Relaxed structures: P42/mnm CrO2(100) on Pm-3m TmTl(110)

3 cells of CrO2(100) on 2 of TmTl(110), with [01-1] along [1-10]; the film is strained by +3.9% and −2.9% in the plane and −0.6% along its normal. The learned potential PET-MAD placed the film on the substrate, for up to three pairs of terminations. DFT then relaxed up to 6 Å on each side of the interface, with the rest of the substrate held and the rest of the film rigid, and the same atoms of each slab alone.

The interface (18 Cr, 36 O, 10 Tl and 10 Tm atoms), relaxed in r2SCAN+rVV10:
74
Lattice="0 5.243 0 -7.4147 0 0 0 0 40.32" pbc="T T F"
Tl -5.569 2.63 7.254
Tl -1.862 2.63 7.254
Tm -3.715 0.01 7.353
Tm -0.008 0.01 7.353
Tl -5.563 0.009 10.06
Tl -1.856 0.009 10.06
Tm -3.711 2.627 10.079
Tm -0.004 2.627 10.079
Tm -3.707 0 12.758
Tm 0 0 12.758
Tl -5.561 2.622 12.758
Tl -1.854 2.622 12.758
Tm -0.024 2.701 15.275
Tl -5.598 0.066 15.508
Tl -1.87 0.053 15.507
Tm -3.71 2.681 15.553
Tl -5.788 2.724 17.845
Tl -1.615 2.635 17.919
Tm -3.792 0.072 18.361
O -2.171 5.053 19.555
O -5.041 0.027 20.011
O -7.327 1.77 20.106
Tm -7.383 4.933 20.317
Cr -5.539 1.58 21.181
Cr -3.221 4.873 21.288
Cr -0.668 2.663 21.589
O -6.33 3.247 21.746
O -3.876 1.262 21.921
O -1.444 4.47 21.917
O -6.588 0.461 22.304
O -4.002 3.822 22.584
O -1.672 1.908 22.725
Cr -5.72 4.026 23.457
Cr -0.87 0.374 23.561
Cr -3.357 2.212 23.557
O -0.049 4.074 24.239
O -2.611 0.566 24.33
O -5.105 2.409 24.252
O -0.117 1.472 24.836
O -5.045 5.039 24.804
O -2.577 3.24 24.851
Cr -5.811 1.329 25.683
Cr -0.846 3.052 25.681
Cr -3.325 4.815 25.706
O -4.074 1.139 26.537
O -6.546 2.887 26.537
O -1.603 4.634 26.537
O -6.546 0.265 26.998
O -1.603 2.013 26.998
O -4.074 3.76 26.998
Cr -0.855 0.449 27.863
Cr -3.327 2.197 27.863
Cr -5.798 3.944 27.863
O -2.579 0.633 28.727
O -5.05 2.381 28.727
O -0.107 4.128 28.727
O -0.107 1.507 29.189
O -2.579 3.254 29.189
O -5.05 5.002 29.189
Cr -5.798 1.323 30.053
Cr -0.855 3.07 30.053
Cr -3.327 4.818 30.053
O -4.074 1.139 30.918
O -6.546 2.887 30.918
O -1.603 4.634 30.918
O -6.546 0.265 31.379
O -1.603 2.013 31.379
O -4.074 3.76 31.379
Cr -0.855 0.449 32.244
Cr -3.327 2.197 32.244
Cr -5.798 3.944 32.244
O -2.579 0.633 33.109
O -5.05 2.381 33.109
O -0.107 4.128 33.109

The strained slab of P42/mnm CrO2(100) alone (18 Cr and 36 O atoms), relaxed in r2SCAN+rVV10:
54
Lattice="0 5.243 0 -7.4147 0 0 0 0 25.92" pbc="T T F"
O -4.78 0.961 6.616
O -7.25 2.709 6.615
O -2.308 4.457 6.615
Cr -3.228 0.522 7.498
Cr -5.7 2.27 7.498
Cr -0.756 4.018 7.498
O -1.371 0.53 8.239
O -3.842 2.278 8.239
O -6.314 4.025 8.24
O -6.356 1.345 8.849
O -1.413 3.093 8.849
O -3.885 4.841 8.849
Cr -0.708 1.473 9.686
Cr -3.179 3.221 9.686
Cr -5.651 4.968 9.686
O -2.435 1.646 10.494
O -4.906 3.393 10.494
O -7.378 5.141 10.494
O -4.904 0.775 11.027
O -7.375 2.522 11.027
O -2.432 4.27 11.027
Cr -3.18 0.593 11.875
Cr -5.651 2.34 11.875
Cr -0.708 4.088 11.875
O -1.454 0.413 12.729
O -3.925 2.16 12.729
O -6.397 3.908 12.729
O -6.397 1.287 13.191
O -1.454 3.034 13.191
O -3.925 4.782 13.191
Cr -0.706 1.47 14.055
Cr -3.177 3.218 14.055
Cr -5.649 4.966 14.055
O -2.429 1.655 14.92
O -4.901 3.402 14.92
O -7.372 5.15 14.92
O -4.901 0.781 15.381
O -7.372 2.528 15.381
O -2.429 4.276 15.381
Cr -3.177 0.597 16.246
Cr -5.649 2.344 16.246
Cr -0.706 4.092 16.246
O -1.454 0.413 17.111
O -3.925 2.16 17.111
O -6.397 3.908 17.111
O -6.397 1.287 17.572
O -1.454 3.034 17.572
O -3.925 4.782 17.572
Cr -0.706 1.47 18.437
Cr -3.177 3.218 18.437
Cr -5.649 4.966 18.437
O -2.429 1.655 19.302
O -4.901 3.402 19.302
O -7.372 5.15 19.302
